Relaxed surfaces of Mn2GeSe4 (Pnma)

Miller indices refer to the conventional cell with roughly a = 13.3 Å, b = 7.8 Å, c = 6.3 Å. A slab's termination, or an adsorbate's site, needn't be the most stable one. Unless it was free, the lattice is the bulk crystal's, which may come from another functional.

A (100) slab (4 Ge, 8 Mn and 16 Se atoms), relaxed in RPBE with the first 16 atoms held:
28
Lattice="6.4108 0 0 0 7.9093 0 0 0 27.3761" pbc="T T F"
Mn 0 0 10.286
Mn 0 3.955 10.286
Se 4.797 1.977 11.284
Ge 2.652 5.932 11.481
Se 5.051 5.932 11.553
Se 1.574 4.057 12.573
Se 1.574 7.807 12.573
Mn 3.207 1.977 13.432
Mn 0.001 5.932 13.944
Se 4.779 0.103 14.803
Se 4.779 3.852 14.803
Se 1.846 1.977 15.823
Ge 5.857 1.977 15.895
Se 1.592 5.932 16.092
Mn 3.205 0 17.09
Mn 3.205 3.955 17.09
Se 4.939 0.144 8.007
Se 4.939 3.811 8.007
Mn 4.142 5.932 8.918
Se 1.397 1.977 8.952
Ge 3.741 1.977 9.1
Se 1.64 5.932 9.279
Se 4.846 1.977 18.097
Ge 0.534 5.932 18.276
Se 4.601 5.932 18.425
Mn 0.937 1.977 18.457
Se 1.731 4.099 19.37
Se 1.731 7.765 19.37

A (100) slab with C added as an adsorbate (1 C, 4 Ge, 8 Mn and 16 Se atoms), relaxed in RPBE with the first 20 atoms held:
29
Lattice="6.4108 0 0 0 7.9093 0 0 0 27.3761" pbc="T T F"
Se 4.939 0.144 6.757
Se 4.939 3.811 6.757
Se 1.397 1.977 7.702
Mn 4.142 5.932 7.668
Ge 3.741 1.977 7.85
Se 1.64 5.932 8.029
Mn 0 0 9.036
Mn 0 3.955 9.036
Se 4.797 1.977 10.034
Ge 2.652 5.932 10.231
Se 5.051 5.932 10.303
Se 1.574 4.057 11.323
Se 1.574 7.807 11.323
Mn 3.207 1.977 12.182
Mn 0.001 5.932 12.694
Se 4.779 0.103 13.553
Se 4.779 3.852 13.553
Se 1.846 1.977 14.573
Ge 5.857 1.977 14.645
Se 1.592 5.932 14.842
C 2.767 2.434 16.171
Mn 3.383 4.365 16.239
Mn 3.546 0.61 16.632
Ge 0.625 6.209 16.991
Se 5.427 2.358 17.06
Se 4.701 6.328 17.421
Mn 1.427 2.34 17.561
Se 1.764 0.094 18.323
Se 1.787 4.575 18.405

A (100) slab with C added as an adsorbate (1 C, 4 Ge, 8 Mn and 16 Se atoms, net moment 2 μB), relaxed in RPBE with the first 20 atoms held:
29
Lattice="6.4108 0 0 0 7.9093 0 0 0 27.3761" pbc="T T F"
Se 4.939 0.144 6.757
Se 4.939 3.811 6.757
Se 1.397 1.977 7.702
Mn 4.142 5.932 7.668
Ge 3.741 1.977 7.85
Se 1.64 5.932 8.029
Mn 0 0 9.036
Mn 0 3.955 9.036
Se 4.797 1.977 10.034
Ge 2.652 5.932 10.231
Se 5.051 5.932 10.303
Se 1.574 4.057 11.323
Se 1.574 7.807 11.323
Mn 3.207 1.977 12.182
Mn 0.001 5.932 12.694
Se 4.779 0.103 13.553
Se 4.779 3.852 13.553
Se 1.846 1.977 14.573
Ge 5.857 1.977 14.645
Se 1.592 5.932 14.842
Mn 3.368 7.708 15.757
Mn 3.192 4.007 15.91
Se 4.75 1.917 16.804
Ge 0.533 5.856 17.06
Se 4.576 5.888 17.253
Mn 0.561 1.948 17.815
Se 1.704 4.051 18.189
Se 1.734 7.708 18.282
C 0.503 1.009 19.261

A (100) slab with C added as an adsorbate (1 C, 4 Ge, 8 Mn and 16 Se atoms, net moment 2 μB), relaxed in RPBE with the first 20 atoms held:
29
Lattice="6.4108 0 0 0 7.9093 0 0 0 27.3761" pbc="T T F"
Se 4.939 0.144 6.757
Se 4.939 3.811 6.757
Se 1.397 1.977 7.702
Mn 4.142 5.932 7.668
Ge 3.741 1.977 7.85
Se 1.64 5.932 8.029
Mn 0 0 9.036
Mn 0 3.955 9.036
Se 4.797 1.977 10.034
Ge 2.652 5.932 10.231
Se 5.051 5.932 10.303
Se 1.574 4.057 11.323
Se 1.574 7.807 11.323
Mn 3.207 1.977 12.182
Mn 0.001 5.932 12.694
Se 4.779 0.103 13.553
Se 4.779 3.852 13.553
Se 1.846 1.977 14.573
Ge 5.857 1.977 14.645
Se 1.592 5.932 14.842
Mn 3.592 4.306 15.913
Mn 3.554 7.567 15.888
C 4.41 5.953 16.479
Se 5.14 2.003 16.894
Mn 1.274 1.985 17.105
Ge 1.146 5.938 17.232
Se 2.306 4.019 18.144
Se 5.343 5.971 18.145
Se 2.312 7.86 18.136

A (100) slab with C added as an adsorbate (1 C, 4 Ge, 8 Mn and 16 Se atoms, net moment 0.4 μB), relaxed in RPBE with the first 20 atoms held:
29
Lattice="6.4108 0 0 0 7.9093 0 0 0 27.3761" pbc="T T F"
Se 4.939 0.144 6.757
Se 4.939 3.811 6.757
Se 1.397 1.977 7.702
Mn 4.142 5.932 7.668
Ge 3.741 1.977 7.85
Se 1.64 5.932 8.029
Mn 0 0 9.036
Mn 0 3.955 9.036
Se 4.797 1.977 10.034
Ge 2.652 5.932 10.231
Se 5.051 5.932 10.303
Se 1.574 4.057 11.323
Se 1.574 7.807 11.323
Mn 3.207 1.977 12.182
Mn 0.001 5.932 12.694
Se 4.779 0.103 13.553
Se 4.779 3.852 13.553
Se 1.846 1.977 14.573
Ge 5.857 1.977 14.645
Se 1.592 5.932 14.842
Mn 3.314 7.71 15.768
C 2.096 2.99 16.118
Mn 3.449 4.247 16.617
Se 5.127 2.266 16.967
Ge 0.674 6.29 17.08
Se 4.723 6.275 17.468
Mn 1.108 2.594 17.569
Se 1.873 0.314 17.992
Se 1.795 4.693 18.594

A (100) slab (4 Ge, 8 Mn and 16 Se atoms), relaxed in RPBE with the first 20 atoms held:
28
Lattice="6.4108 0 0 0 7.9093 0 0 0 27.3761" pbc="T T F"
Se 4.939 0.144 6.757
Se 4.939 3.811 6.757
Se 1.397 1.977 7.702
Mn 4.142 5.932 7.668
Ge 3.741 1.977 7.85
Se 1.64 5.932 8.029
Mn 0 0 9.036
Mn 0 3.955 9.036
Se 4.797 1.977 10.034
Ge 2.652 5.932 10.231
Se 5.051 5.932 10.303
Se 1.574 4.057 11.323
Se 1.574 7.807 11.323
Mn 3.207 1.977 12.182
Mn 0.001 5.932 12.694
Se 4.779 0.103 13.553
Se 4.779 3.852 13.553
Se 1.846 1.977 14.573
Ge 5.857 1.977 14.645
Se 1.592 5.932 14.842
Mn 3.335 4.1 15.972
Mn 3.338 7.761 15.975
Se 4.907 1.976 16.86
Mn 1.04 1.976 17.145
Ge 0.631 5.931 17.058
Se 4.698 5.93 17.343
Se 1.79 4.089 18.162
Se 1.79 7.773 18.163

A (100) slab (4 Ge, 8 Mn and 16 Se atoms), relaxed in r2SCAN with the first 12 atoms held:
28
Lattice="6.3235 0 0 0 7.7706 0 0 0 27.1422" pbc="T T F"
Se 4.725 1.943 11.207
Ge 2.606 5.828 11.406
Se 4.947 5.828 11.466
Se 1.554 3.985 12.483
Se 1.554 7.671 12.483
Mn 3.138 1.943 13.316
Mn 6.299 5.828 13.826
Se 4.716 0.1 14.66
Se 4.716 3.786 14.66
Se 1.785 1.943 15.676
Ge 5.768 1.943 15.736
Se 1.563 5.828 15.935
Se 4.944 0.152 7.919
Se 4.944 3.733 7.919
Se 1.513 1.943 8.75
Mn 4.144 5.828 8.875
Ge 3.809 1.943 9.011
Se 1.644 5.828 9.234
Mn 0.149 0.165 10.124
Mn 0.149 3.72 10.124
Mn 3.311 4.051 17.018
Mn 3.311 7.605 17.018
Se 4.806 1.943 17.908
Ge 0.647 5.828 18.131
Mn 0.981 1.943 18.268
Se 4.674 5.828 18.392
Se 1.782 4.038 19.223
Se 1.782 7.618 19.223

A (100) slab with H added as an adsorbate (4 Ge, 1 H, 8 Mn and 16 Se atoms, net moment 0.6 μB), relaxed in r2SCAN with the first 14 atoms held:
29
Lattice="6.3235 0 0 0 7.7706 0 0 0 27.1422" pbc="T T F"
Se 4.944 0.152 6.669
Se 4.944 3.733 6.669
Se 1.513 1.943 7.5
Mn 4.144 5.828 7.625
Ge 3.809 1.943 7.761
Se 1.644 5.828 7.984
Mn 0.149 0.165 8.874
Mn 0.149 3.72 8.874
Se 4.725 1.943 9.957
Ge 2.606 5.828 10.156
Se 4.947 5.828 10.216
Se 1.554 3.985 11.233
Se 1.554 7.671 11.233
Mn 3.138 1.943 12.066
Mn 0.061 5.828 12.616
Se 4.675 3.915 13.361
Se 4.676 7.742 13.361
Ge 5.75 1.943 14.298
Se 1.939 1.943 14.536
Se 1.773 5.828 14.719
Mn 3.329 0.038 15.659
Mn 3.328 3.847 15.659
Se 4.909 1.943 16.629
Se 4.921 5.828 16.773
Mn 1.053 1.943 16.965
Ge 1.027 5.828 16.96
Se 1.994 3.966 18.043
Se 1.995 7.691 18.043
H 4.636 5.829 18.21

A (100) slab with H added as an adsorbate (4 Ge, 1 H, 8 Mn and 16 Se atoms, net moment 1 μB), relaxed in r2SCAN with the first 14 atoms held:
29
Lattice="6.3235 0 0 0 7.7706 0 0 0 27.1422" pbc="T T F"
Se 4.944 0.152 6.669
Se 4.944 3.733 6.669
Se 1.513 1.943 7.5
Mn 4.144 5.828 7.625
Ge 3.809 1.943 7.761
Se 1.644 5.828 7.984
Mn 0.149 0.165 8.874
Mn 0.149 3.72 8.874
Se 4.725 1.943 9.957
Ge 2.606 5.828 10.156
Se 4.947 5.828 10.216
Se 1.554 3.985 11.233
Se 1.554 7.671 11.233
Mn 3.138 1.943 12.066
Mn 0.074 5.829 12.629
Se 4.725 0.064 13.363
Se 4.726 3.822 13.361
Ge 5.749 1.943 14.371
Se 1.77 1.943 14.611
Se 1.718 5.829 14.647
Mn 3.379 4.041 15.761
Mn 3.379 7.617 15.765
Se 4.828 1.944 16.563
Ge 0.738 5.828 16.831
Se 4.766 5.828 17.101
Mn 0.93 1.943 17.222
Se 1.86 4.057 17.957
Se 1.858 7.599 17.958
H 0.364 1.943 18.669

A (100) slab (4 Ge, 8 Mn and 16 Se atoms), relaxed in r2SCAN with the first 14 atoms held:
28
Lattice="6.3235 0 0 0 7.7706 0 0 0 27.1422" pbc="T T F"
Se 4.944 0.152 6.669
Se 4.944 3.733 6.669
Se 1.513 1.943 7.5
Mn 4.144 5.828 7.625
Ge 3.809 1.943 7.761
Se 1.644 5.828 7.984
Mn 0.149 0.165 8.874
Mn 0.149 3.72 8.874
Se 4.725 1.943 9.957
Ge 2.606 5.828 10.156
Se 4.947 5.828 10.216
Se 1.554 3.985 11.233
Se 1.554 7.671 11.233
Mn 3.138 1.943 12.066
Mn 0.094 5.828 12.647
Se 4.72 0.056 13.381
Se 4.719 3.83 13.381
Ge 5.748 1.943 14.358
Se 1.782 1.943 14.5
Se 1.722 5.828 14.694
Mn 3.389 4.044 15.814
Mn 3.39 7.612 15.814
Se 4.846 1.943 16.578
Ge 0.747 5.828 16.885
Mn 1.003 1.943 17.024
Se 4.772 5.828 17.145
Se 1.844 4.029 17.991
Se 1.844 7.627 17.991

A (100) slab with N added as an adsorbate (4 Ge, 8 Mn, 1 N and 16 Se atoms, net moment 3 μB), relaxed in RPBE with the first 20 atoms held:
29
Lattice="6.4108 0 0 0 7.9093 0 0 0 27.3761" pbc="T T F"
Se 4.939 0.144 6.757
Se 4.939 3.811 6.757
Se 1.397 1.977 7.702
Mn 4.142 5.932 7.668
Ge 3.741 1.977 7.85
Se 1.64 5.932 8.029
Mn 0 0 9.036
Mn 0 3.955 9.036
Se 4.797 1.977 10.034
Ge 2.652 5.932 10.231
Se 5.051 5.932 10.303
Se 1.574 4.057 11.323
Se 1.574 7.807 11.323
Mn 3.207 1.977 12.182
Mn 0.001 5.932 12.694
Se 4.779 0.103 13.553
Se 4.779 3.852 13.553
Se 1.846 1.977 14.573
Ge 5.857 1.977 14.645
Se 1.592 5.932 14.842
Mn 3.189 4.044 15.869
Mn 3.19 7.82 15.865
Se 4.778 1.98 16.827
Ge 0.475 5.942 17.039
Se 4.526 5.934 17.228
Se 1.609 4.022 18.096
Se 1.61 7.859 18.096
Mn 0.28 1.986 18.291
N 6.061 1.986 19.674

A (100) slab with N added as an adsorbate (4 Ge, 8 Mn, 1 N and 16 Se atoms, net moment 1 μB), relaxed in RPBE with the first 20 atoms held:
29
Lattice="6.4108 0 0 0 7.9093 0 0 0 27.3761" pbc="T T F"
Se 4.939 0.144 6.757
Se 4.939 3.811 6.757
Se 1.397 1.977 7.702
Mn 4.142 5.932 7.668
Ge 3.741 1.977 7.85
Se 1.64 5.932 8.029
Mn 0 0 9.036
Mn 0 3.955 9.036
Se 4.797 1.977 10.034
Ge 2.652 5.932 10.231
Se 5.051 5.932 10.303
Se 1.574 4.057 11.323
Se 1.574 7.807 11.323
Mn 3.207 1.977 12.182
Mn 0.001 5.932 12.694
Se 4.779 0.103 13.553
Se 4.779 3.852 13.553
Se 1.846 1.977 14.573
Ge 5.857 1.977 14.645
Se 1.592 5.932 14.842
N 2.69 2.443 16.14
Mn 3.346 4.366 16.291
Mn 3.52 0.676 16.7
Se 5.413 2.391 17.042
Ge 0.694 6.26 17.053
Se 4.719 6.376 17.402
Mn 1.402 2.389 17.673
Se 1.826 0.106 18.463
Se 1.833 4.653 18.524

A (100) slab with N added as an adsorbate (4 Ge, 8 Mn, 1 N and 16 Se atoms, net moment 1 μB), relaxed in RPBE with the first 20 atoms held:
29
Lattice="6.4108 0 0 0 7.9093 0 0 0 27.3761" pbc="T T F"
Se 4.939 0.144 6.757
Se 4.939 3.811 6.757
Se 1.397 1.977 7.702
Mn 4.142 5.932 7.668
Ge 3.741 1.977 7.85
Se 1.64 5.932 8.029
Mn 0 0 9.036
Mn 0 3.955 9.036
Se 4.797 1.977 10.034
Ge 2.652 5.932 10.231
Se 5.051 5.932 10.303
Se 1.574 4.057 11.323
Se 1.574 7.807 11.323
Mn 3.207 1.977 12.182
Mn 0.001 5.932 12.694
Se 4.779 0.103 13.553
Se 4.779 3.852 13.553
Se 1.846 1.977 14.573
Ge 5.857 1.977 14.645
Se 1.592 5.932 14.842
Mn 3.319 7.747 15.871
N 1.946 3.036 16.057
Mn 3.299 4.216 16.423
Se 4.956 2.164 16.88
Ge 0.662 6.192 17.102
Se 4.689 6.115 17.422
Mn 0.94 2.524 17.635
Se 1.812 0.199 18.036
Se 1.813 4.646 18.608

A (100) slab with CO added as an adsorbate (1 C, 4 Ge, 8 Mn, 1 O and 16 Se atoms, net moment 2 μB), relaxed in r2SCAN with the first 14 atoms held:
30
Lattice="6.3235 0 0 0 7.7706 0 0 0 27.1422" pbc="T T F"
Se 4.944 0.152 6.669
Se 4.944 3.733 6.669
Se 1.513 1.943 7.5
Mn 4.144 5.828 7.625
Ge 3.809 1.943 7.761
Se 1.644 5.828 7.984
Mn 0.149 0.165 8.874
Mn 0.149 3.72 8.874
Se 4.725 1.943 9.957
Ge 2.606 5.828 10.156
Se 4.947 5.828 10.216
Se 1.554 3.985 11.233
Se 1.554 7.671 11.233
Mn 3.138 1.943 12.066
Mn 0.038 5.828 12.614
Se 4.695 0.063 13.359
Se 4.696 3.818 13.359
Ge 5.706 1.94 14.404
Se 1.702 5.826 14.613
Se 1.72 1.942 14.777
Mn 3.351 4.021 15.763
Mn 3.345 7.634 15.762
Se 4.829 1.94 16.598
Ge 0.682 5.825 16.769
Se 4.712 5.828 17.075
Mn 0.938 1.941 17.307
Se 1.806 4.087 17.95
Se 1.803 7.565 17.95
C 0.489 1.944 19.09
O 0.213 1.943 20.203

A (100) slab (4 Ge, 8 Mn and 16 Se atoms), relaxed in HSE06+D4 with the first 14 atoms held:
28
Lattice="6.3235 0 0 0 7.7706 0 0 0 27.1422" pbc="T T F"
Se 4.944 0.152 6.669
Se 4.944 3.733 6.669
Se 1.513 1.943 7.5
Mn 4.144 5.828 7.625
Ge 3.809 1.943 7.761
Se 1.644 5.828 7.984
Mn 0.149 0.165 8.874
Mn 0.149 3.72 8.874
Se 4.725 1.943 9.957
Ge 2.606 5.828 10.156
Se 4.947 5.828 10.216
Se 1.554 3.985 11.233
Se 1.554 7.671 11.233
Mn 3.138 1.943 12.066
Mn 0.093 5.828 12.608
Se 4.731 0.068 13.321
Se 4.731 3.818 13.321
Ge 5.755 1.943 14.292
Se 1.774 1.943 14.441
Se 1.743 5.828 14.62
Mn 3.422 4.061 15.721
Mn 3.422 7.594 15.721
Se 4.842 1.943 16.493
Ge 0.776 5.828 16.797
Mn 1.003 1.943 16.973
Se 4.813 5.828 17.067
Se 1.876 4.049 17.908
Se 1.876 7.607 17.908

A (100) slab with CO added as an adsorbate (1 C, 4 Ge, 8 Mn, 1 O and 16 Se atoms, net moment 2 μB), relaxed in HSE06+D4 with the first 14 atoms held:
30
Lattice="6.3235 0 0 0 7.7706 0 0 0 27.1422" pbc="T T F"
Se 4.944 0.152 6.669
Se 4.944 3.733 6.669
Se 1.513 1.943 7.5
Mn 4.144 5.828 7.625
Ge 3.809 1.943 7.761
Se 1.644 5.828 7.984
Mn 0.149 0.165 8.874
Mn 0.149 3.72 8.874
Se 4.725 1.943 9.957
Ge 2.606 5.828 10.156
Se 4.947 5.828 10.216
Se 1.554 3.985 11.233
Se 1.554 7.671 11.233
Mn 3.138 1.943 12.066
Mn 0.059 5.828 12.581
Se 4.728 0.077 13.289
Se 4.729 3.808 13.289
Ge 5.737 1.942 14.32
Se 1.747 5.827 14.536
Se 1.734 1.942 14.646
Mn 3.414 4.041 15.661
Mn 3.412 7.615 15.66
Se 4.845 1.942 16.49
Ge 0.744 5.828 16.682
Se 4.787 5.828 16.996
Mn 0.979 1.942 17.161
Se 1.869 4.098 17.838
Se 1.869 7.557 17.838
C 0.504 1.943 18.952
O 0.211 1.942 20.049

A (100) slab (4 Ge, 8 Mn and 16 Se atoms), relaxed in r2SCAN+rVV10 with the first 12 atoms held:
28
Lattice="6.2999 0 0 0 7.711 0 0 0 27.0536" pbc="T T F"
Se 4.738 1.928 11.195
Ge 0.558 5.783 11.375
Se 4.523 5.783 11.434
Se 1.609 3.942 12.452
Se 1.609 7.624 12.452
Mn 0.029 1.928 13.274
Mn 3.179 5.783 13.78
Se 4.759 0.087 14.602
Se 4.759 3.769 14.602
Se 1.373 1.928 15.619
Ge 3.708 1.928 15.679
Se 1.588 5.783 15.858
Se 4.521 0.148 7.898
Se 4.521 3.708 7.898
Se 1.647 1.928 8.736
Mn 5.324 5.783 8.87
Ge 5.654 1.928 9
Se 1.519 5.783 9.203
Mn 3.008 0.159 10.104
Mn 3.008 3.697 10.104
Mn 6.159 4.014 16.95
Mn 6.159 7.552 16.95
Se 4.669 1.928 17.85
Ge 2.505 5.783 18.053
Mn 2.175 1.928 18.184
Se 4.797 5.783 18.319
Se 1.372 4.003 19.156
Se 1.372 7.563 19.156

A (101) slab (8 Ge, 16 Mn and 32 Se atoms, net moment 2.9 μB), relaxed in r2SCAN+rVV10 with the first 18 atoms held:
56
Lattice="7.711 0 0 0 14.6977 0 0 0 25.6565" pbc="T T F"
Se 5.783 13.124 10.994
Mn 5.783 3.24 11.487
Mn 5.783 10.564 11.54
Se 5.783 7.869 11.749
Ge 1.928 5.183 11.824
Se 1.928 7.561 11.841
Se 3.942 1.368 12.337
Se 7.624 1.368 12.337
Ge 1.928 12.053 12.832
Ge 5.783 14.642 12.825
Se 0.087 10.63 13.319
Se 3.769 10.63 13.319
Se 5.783 4.436 13.816
Ge 5.783 6.815 13.833
Se 1.928 4.128 13.908
Mn 1.928 1.433 14.117
Mn 1.928 8.757 14.169
Se 1.928 13.571 14.663
Ge 1.928 0.187 6.96
Se 0.193 13.306 7.879
Se 3.662 13.306 7.879
Ge 5.783 9.861 7.963
Se 1.928 6.763 8.216
Se 5.783 7.367 8.343
Mn 1.928 4.303 8.851
Mn 1.928 11.756 8.857
Se 1.928 1.693 9.046
Se 5.783 1.684 9.243
Se 0.032 10.135 9.608
Se 3.824 10.135 9.608
Mn 0.096 7.47 9.882
Mn 3.76 7.47 9.882
Mn 3.928 0.147 9.954
Mn 7.639 0.147 9.954
Se 3.87 4.728 10.507
Se 7.696 4.728 10.507
Se 1.928 13.338 10.859
Se 5.783 13.357 14.797
Se 0.015 7.269 15.149
Se 3.841 7.269 15.149
Mn 0.072 11.85 15.702
Mn 3.783 11.85 15.702
Mn 3.951 4.527 15.774
Mn 7.615 4.527 15.774
Se 3.887 1.863 16.048
Se 7.679 1.863 16.048
Se 1.928 10.314 16.414
Se 5.783 10.305 16.611
Mn 5.783 0.241 16.8
Mn 5.783 7.695 16.805
Se 1.928 4.631 17.313
Se 5.783 5.234 17.44
Ge 1.928 2.137 17.694
Se 4.049 13.389 17.777
Se 7.518 13.389 17.777
Ge 5.783 11.811 18.697

A (011) slab (12 Ge, 24 Mn and 48 Se atoms), relaxed in r2SCAN+rVV10 with the first 28 atoms held:
84
Lattice="9.9573 0 0 0 13.2791 0 0 0 27.8755" pbc="T T F"
Mn 3.504 3.067 12.019
Mn 8.483 3.573 12.019
Se 6.064 2.245 12.07
Se 1.085 4.395 12.07
Se 6.021 8.884 12.122
Se 1.043 11.034 12.122
Ge 8.111 7.807 12.473
Ge 3.133 12.111 12.473
Mn 0 0 13.261
Se 2.498 0.988 13.251
Se 7.476 5.651 13.251
Mn 4.979 6.64 13.261
Se 2.481 7.628 13.271
Se 7.46 12.291 13.271
Ge 6.825 1.168 14.048
Ge 1.846 5.472 14.048
Se 8.915 2.245 14.4
Se 3.936 4.395 14.4
Se 8.872 8.884 14.452
Mn 1.474 9.707 14.503
Mn 6.453 10.212 14.503
Se 3.894 11.034 14.452
Se 5.603 7.867 15.544
Se 0.624 12.052 15.544
Mn 2.986 0 15.7
Mn 7.964 6.64 15.7
Se 5.347 1.227 15.857
Se 0.368 5.412 15.857
Se 0.124 2.458 7.215
Se 5.098 4.185 7.215
Ge 2.327 7.975 7.37
Se 9.91 8.842 7.388
Se 4.957 11.071 7.381
Ge 7.322 11.953 7.379
Mn 7.528 2.92 7.813
Mn 2.539 3.724 7.814
Se 6.54 7.638 8.167
Se 1.546 12.279 8.165
Se 6.333 0.81 8.401
Se 1.341 5.837 8.388
Mn 3.977 13.019 8.549
Mn 8.958 6.895 8.556
Ge 0.797 1.074 9.011
Ge 5.774 5.565 9.009
Se 2.988 1.935 9.552
Se 7.97 4.711 9.551
Se 2.953 8.876 9.631
Mn 5.543 9.676 9.579
Mn 0.566 10.249 9.582
Se 7.925 11.047 9.646
Mn 2.06 6.702 10.781
Se 9.666 7.938 10.768
Se 4.684 11.983 10.766
Mn 7.036 13.22 10.787
Se 9.338 1.234 10.894
Se 4.36 5.406 10.893
Se 1.933 8.741 16.882
Se 6.913 11.178 16.883
Se 1.968 2.168 16.978
Mn 9.443 3.218 17.013
Mn 4.464 3.423 17.012
Se 6.947 4.471 16.978
Ge 4.04 7.726 17.238
Ge 9.02 12.193 17.239
Se 8.399 1.048 18.087
Se 3.42 5.592 18.087
Se 8.406 7.698 18.198
Se 3.428 12.221 18.199
Mn 5.891 0.003 18.464
Mn 0.911 6.636 18.463
Ge 2.632 1.082 19.028
Ge 7.611 5.558 19.028
Se 4.971 9.003 19.078
Mn 2.509 9.965 19.092
Mn 7.487 9.955 19.093
Se 9.951 10.917 19.079
Se 4.711 2.163 19.37
Se 9.69 4.477 19.372
Mn 4.176 6.847 20.215
Mn 9.155 13.073 20.216
Se 1.948 7.946 20.504
Se 6.927 11.974 20.505
Se 1.254 1.021 20.881
Se 6.232 5.62 20.881

A (011) slab (12 Ge, 24 Mn and 48 Se atoms, net moment 0.1 μB), relaxed in r2SCAN+rVV10 with the first 28 atoms held:
84
Lattice="9.9573 0 0 0 13.2791 0 0 0 27.8755" pbc="T T F"
Mn 3.504 3.067 12.019
Mn 8.483 3.573 12.019
Se 6.064 2.245 12.07
Se 1.085 4.395 12.07
Se 6.021 8.884 12.122
Se 1.043 11.034 12.122
Ge 8.111 7.807 12.473
Ge 3.133 12.111 12.473
Mn 0 0 13.261
Se 2.498 0.988 13.251
Se 7.476 5.651 13.251
Mn 4.979 6.64 13.261
Se 2.481 7.628 13.271
Se 7.46 12.291 13.271
Ge 6.825 1.168 14.048
Ge 1.846 5.472 14.048
Se 8.915 2.245 14.4
Se 3.936 4.395 14.4
Se 8.872 8.884 14.452
Mn 1.474 9.707 14.503
Mn 6.453 10.212 14.503
Se 3.894 11.034 14.452
Se 5.603 7.867 15.544
Se 0.624 12.052 15.544
Mn 2.986 0 15.7
Mn 7.964 6.64 15.7
Se 5.347 1.227 15.857
Se 0.368 5.412 15.857
Se 0.163 2.481 7.247
Se 5.132 4.159 7.248
Ge 2.353 8.003 7.392
Se 0.003 8.909 7.392
Se 5.01 10.978 7.384
Ge 7.344 11.913 7.395
Mn 7.578 2.896 7.856
Mn 2.587 3.735 7.859
Se 6.496 7.635 8.182
Se 1.488 12.276 8.178
Se 6.366 0.791 8.374
Se 1.38 5.85 8.383
Mn 3.967 12.956 8.547
Mn 8.955 6.936 8.557
Ge 0.819 1.084 9.034
Ge 5.796 5.552 9.031
Se 3.004 1.936 9.588
Se 7.986 4.702 9.583
Mn 5.541 9.665 9.581
Mn 0.555 10.257 9.583
Se 2.951 8.881 9.679
Se 7.92 11.038 9.692
Mn 2.062 6.683 10.774
Se 9.684 7.943 10.78
Se 4.704 11.976 10.78
Mn 7.035 13.242 10.769
Se 9.339 1.227 10.915
Se 4.363 5.413 10.914
Se 1.933 8.733 16.873
Se 6.912 11.185 16.874
Se 1.961 2.169 16.969
Mn 9.428 3.21 16.995
Mn 4.449 3.429 16.996
Se 6.94 4.47 16.969
Ge 4.045 7.736 17.249
Ge 9.024 12.182 17.249
Se 8.401 1.045 18.077
Se 3.422 5.594 18.076
Se 8.409 7.695 18.183
Se 3.43 12.223 18.182
Mn 5.896 0.004 18.458
Mn 0.917 6.635 18.458
Ge 2.63 1.079 19.02
Ge 7.609 5.561 19.02
Se 4.956 9.012 19.088
Mn 2.468 9.961 19.092
Mn 7.446 9.958 19.093
Se 9.935 10.907 19.088
Se 4.707 2.173 19.346
Se 9.686 4.466 19.345
Mn 4.163 6.839 20.226
Mn 9.142 13.079 20.227
Se 1.909 7.919 20.503
Se 6.888 12 20.503
Se 1.261 1.018 20.878
Se 6.239 5.621 20.878

A (201) slab (12 Ge, 24 Mn and 48 Se atoms, net moment 0.2 μB), relaxed in r2SCAN+rVV10 with the first 32 atoms held:
84
Lattice="7.711 0 0 0 18.3054 0 0 0 28.0093" pbc="T T F"
Se 1.928 1.81 11.71
Se 1.928 10.945 11.729
Se 5.783 11.266 11.737
Se 5.783 1.835 12.031
Mn 1.928 4.413 11.987
Mn 0 0 12.182
Mn 3.855 0 12.182
Se 1.928 16.47 12.333
Mn 5.783 13.892 12.377
Se 1.928 7.039 12.626
Se 5.783 7.361 12.635
Se 5.783 16.495 12.654
Ge 5.783 9.616 13.39
Se 0.087 4.295 14.04
Se 3.769 4.295 14.04
Se 0.087 13.402 14.089
Se 3.769 13.402 14.089
Ge 1.928 14.906 14.068
Mn 1.928 11.358 14.314
Mn 0 6.985 14.467
Mn 3.855 6.985 14.467
Mn 5.783 2.612 14.62
Se 3.942 0.568 14.845
Se 7.624 0.568 14.845
Se 3.942 9.674 14.894
Se 7.624 9.674 14.894
Ge 5.783 17.369 14.866
Ge 1.928 4.353 15.543
Se 1.928 6.608 16.299
Se 5.783 6.93 16.307
Se 1.928 15.779 16.28
Mn 1.928 0.077 16.557
Se 1.928 6.143 7.008
Se 5.783 15.74 7.076
Se 5.783 6.066 7.42
Se 1.928 2.693 7.667
Mn 0.094 4.612 7.819
Mn 3.762 4.612 7.819
Mn 1.928 8.561 7.876
Se 5.783 2.419 8.006
Se 1.928 11.132 7.992
Se 5.783 11.815 8.072
Mn 5.783 18.046 8.197
Ge 5.783 14.124 8.724
Ge 1.928 1.124 9.42
Se 0.204 17.756 9.513
Se 3.651 17.756 9.513
Se 3.862 8.567 9.604
Se 7.704 8.567 9.604
Mn 0.048 11.342 9.733
Mn 3.807 11.342 9.733
Mn 5.783 6.768 9.924
Mn 1.928 15.676 9.901
Ge 5.783 3.295 10.213
Se 3.928 14.045 10.271
Se 7.639 14.045 10.271
Se 3.962 4.828 10.393
Se 7.604 4.828 10.393
Ge 1.928 8.706 10.999
Se 5.783 15.735 16.462
Mn 3.887 13.961 16.872
Mn 7.679 13.961 16.872
Mn 5.783 9.635 16.955
Se 1.928 12.121 17.025
Se 1.928 2.649 17.097
Se 5.783 12.22 17.323
Se 5.783 3.034 17.385
Ge 5.783 5.341 18.085
Ge 1.928 10.18 18.27
Se 0.005 0.068 18.634
Se 3.85 0.068 18.634
Mn 1.928 6.85 18.8
Se 0.077 8.987 18.793
Se 3.779 8.987 18.793
Mn 0.143 2.67 18.947
Mn 3.712 2.67 18.947
Mn 5.783 16.603 18.871
Se 4.066 14.872 19.38
Se 7.501 14.872 19.38
Se 3.878 5.217 19.508
Se 7.688 5.217 19.508
Ge 5.783 13.073 19.764
Ge 1.928 18.085 20.311
Se 1.928 2.282 20.698
